Relaxed structures: Rb3K2AuBi2

One point defect at a time was put into Rb3K2AuBi2: Au vacancy; Rb-on-Au antisite. The perfect cell has 32 atoms. Its lattice was held, and the atoms relaxed.

Rb3K2AuBi2 (R-3m), relaxed in HSE06 (VASP):
{"group": "R-3m", "cell": {"a": 6.197, "c": 29.843}, "sites": [["Au", "3b", 0, 0, 0.5], ["Bi", "6c", 0, 0, 0.4079], ["K", "6c", 0, 0, 0.2831], ["Rb", "3a", 0, 0, 0], ["Rb", "6c", 0, 0, 0.1341]]}

Rb3K2AuBi2 (R-3m), relaxed in PBEsol (GPAW):
{"group": "R-3m", "cell": {"a": 6.101, "c": 29.4}, "sites": [["Au", "3b", 0, 0, 0.5], ["Bi", "6c", 0, 0, 0.4071], ["K", "6c", 0, 0, 0.2827], ["Rb", "3a", 0, 0, 0], ["Rb", "6c", 0, 0, 0.135]]}

Rb3K2AuBi2 (R-3m), relaxed in r2SCAN (VASP):
{"group": "R-3m", "cell": {"a": 6.161, "c": 29.705}, "sites": [["Au", "3b", 0, 0, 0.5], ["Bi", "6c", 0, 0, 0.4075], ["K", "6c", 0, 0, 0.2836], ["Rb", "3a", 0, 0, 0], ["Rb", "6c", 0, 0, 0.1359]]}

A neutral Au vacancy in Rb3K2AuBi2 (R-3m), 32-atom cell, spin-polarized, relaxed in HSE06 (VASP):
{"group": "R-3m", "cell": {"a": 12.395, "c": 29.843}, "sites": [["Au", "9e", 0, 0.5, 0], ["Bi", "6c", 0, 0, 0.0856], ["Bi", "18h", 0, 0.5, 0.9079], ["K", "6c", 0, 0, 0.2168], ["K", "18h", 0.0023, 0.5012, 0.7831], ["Rb", "3b", 0, 0, 0.5], ["Rb", "6c", 0, 0, 0.366], ["Rb", "9d", 0, 0.5, 0.5], ["Rb", "18h", 0.0013, 0.5006, 0.6349]]}

A neutral Au vacancy in Rb3K2AuBi2 (R-3m), 32-atom cell, spin-polarized, relaxed in PBEsol (GPAW):
{"group": "R-3m", "cell": {"a": 12.203, "c": 29.4}, "sites": [["Au", "9e", 0, 0.5, 0], ["Bi", "6c", 0, 0, 0.0859], ["Bi", "18h", 0.0003, 0.5001, 0.0929], ["K", "6c", 0, 0, 0.2161], ["K", "18h", 0.0032, 0.5016, 0.7827], ["Rb", "3b", 0, 0, 0.5], ["Rb", "6c", 0, 0, 0.3648], ["Rb", "9d", 0, 0.5, 0.5], ["Rb", "18h", 0.0011, 0.5005, 0.6359]]}

A neutral Au vacancy in Rb3K2AuBi2 (R-3m), 32-atom cell, spin-polarized, relaxed in r2SCAN (VASP):
{"group": "R-3m", "cell": {"a": 12.322, "c": 29.705}, "sites": [["Au", "9e", 0, 0.5, 0], ["Bi", "6c", 0, 0, 0.0853], ["Bi", "18h", 0, 0.5, 0.9075], ["K", "6c", 0, 0, 0.2159], ["K", "18h", 0.0027, 0.5013, 0.7835], ["Rb", "3b", 0, 0, 0.5], ["Rb", "6c", 0, 0, 0.3644], ["Rb", "9d", 0, 0.5, 0.5], ["Rb", "18h", 0, 0.5, 0.3632]]}

A neutral Rb-on-Au antisite in Rb3K2AuBi2 (R-3m), 32-atom cell, relaxed in HSE06 (VASP):
32
Lattice="6.1973 -3.578 9.9478 0 -7.156 -9.9478 6.1973 3.578 -9.9478" pbc="T T T"
Rb 6.26 -4.338 -16.04
Rb 5.859 -1.164 -14.918
Bi 3.15 -5.275 -12.177
Bi 9.222 -5.306 -12.19
Bi 6.25 0.247 -11.9
K 6.205 -3.397 -11.329
Rb 6.221 -7.011 -9.915
K 3.033 -5.278 -8.461
K 9.385 -5.251 -8.503
K 6.194 -0.065 -8.445
Bi 6.208 -3.598 -7.68
Rb 6.167 -7.187 -6.07
Rb 3.065 -1.717 -5.978
Rb 9.272 -1.668 -6.002
Au 3.161 -8.908 -4.974
Au 9.278 -8.881 -4.969
Au 6.163 -3.483 -4.951
Rb 8.789 -5.47 -3.854
Rb 3.325 -5.355 -3.896
Rb 6.169 -0.07 -3.8
Bi 6.16 -3.489 -2.194
K 6.153 -7.158 -1.529
K 9.325 -1.735 -1.462
K 3.094 -1.682 -1.432
Rb 6.202 -10.667 0.012
Rb 9.258 -5.278 0.013
Rb 3.17 -5.222 0.011
K 6.23 -3.468 1.442
Bi 6.248 -6.909 1.95
Bi 3.164 -1.751 2.218
Bi 9.283 -1.703 2.23
Rb 6.21 -3.565 5.983

A neutral Rb-on-Au antisite in Rb3K2AuBi2 (R-3m), 32-atom cell, relaxed in PBEsol (GPAW):
32
Lattice="6.1014 -3.5227 9.8001 0 -7.0453 -9.8001 6.1014 3.5227 -9.8001" pbc="T T T"
Rb 6.166 -4.269 -15.776
Rb 5.747 -1.151 -14.693
Bi 3.103 -5.193 -11.968
Bi 9.077 -5.226 -11.982
Bi 6.16 0.254 -11.715
K 6.108 -3.338 -11.18
Rb 6.128 -6.898 -9.772
K 9.247 -5.169 -8.362
K 2.986 -5.197 -8.319
K 6.099 -0.061 -8.298
Bi 6.114 -3.546 -7.594
Rb 6.068 -7.081 -5.962
Rb 3.025 -1.69 -5.862
Rb 9.117 -1.639 -5.885
Au 3.116 -8.775 -4.899
Au 9.134 -8.75 -4.893
Au 6.065 -3.431 -4.88
Rb 3.272 -5.279 -3.873
Rb 8.641 -5.395 -3.821
Rb 6.072 -0.078 -3.768
Bi 6.063 -3.444 -2.137
K 6.057 -7.049 -1.522
K 9.18 -1.71 -1.455
K 3.055 -1.653 -1.427
Rb 6.113 -10.499 0.018
Rb 9.123 -5.193 0.008
Rb 3.113 -5.145 0.008
K 6.134 -3.406 1.436
Bi 6.157 -6.791 1.919
Bi 3.11 -1.725 2.159
Bi 9.145 -1.678 2.172
Rb 6.116 -3.499 5.869

A neutral Rb-on-Au antisite in Rb3K2AuBi2 (R-3m), 32-atom cell, relaxed in r2SCAN (VASP):
32
Lattice="6.1609 -3.557 9.9018 0 -7.114 -9.9018 6.1609 3.557 -9.9018" pbc="T T T"
Rb 6.235 -4.359 -15.961
Rb 5.798 -1.276 -14.828
Bi 9.168 -5.262 -12.126
Bi 3.132 -5.227 -12.111
Bi 6.201 0.258 -11.876
K 6.169 -3.37 -11.26
Rb 6.18 -6.985 -9.865
K 9.331 -5.218 -8.475
K 3.019 -5.245 -8.43
K 6.167 -0.053 -8.42
Bi 6.176 -3.569 -7.653
Rb 6.136 -7.143 -6
Rb 3.049 -1.704 -5.893
Rb 9.226 -1.663 -5.914
Au 3.154 -8.852 -4.956
Au 9.229 -8.816 -4.949
Au 6.118 -3.448 -4.923
Rb 8.72 -5.413 -3.87
Rb 3.294 -5.314 -3.941
Rb 6.131 -0.068 -3.813
Bi 6.11 -3.458 -2.164
K 6.118 -7.097 -1.509
K 3.063 -1.665 -1.418
K 9.272 -1.715 -1.444
Rb 6.168 -10.577 0.002
Rb 3.143 -5.194 0.01
Rb 9.22 -5.238 0.019
K 6.199 -3.467 1.425
Bi 6.214 -6.888 1.986
Bi 3.165 -1.745 2.187
Bi 9.229 -1.701 2.2
Rb 6.177 -3.532 5.894
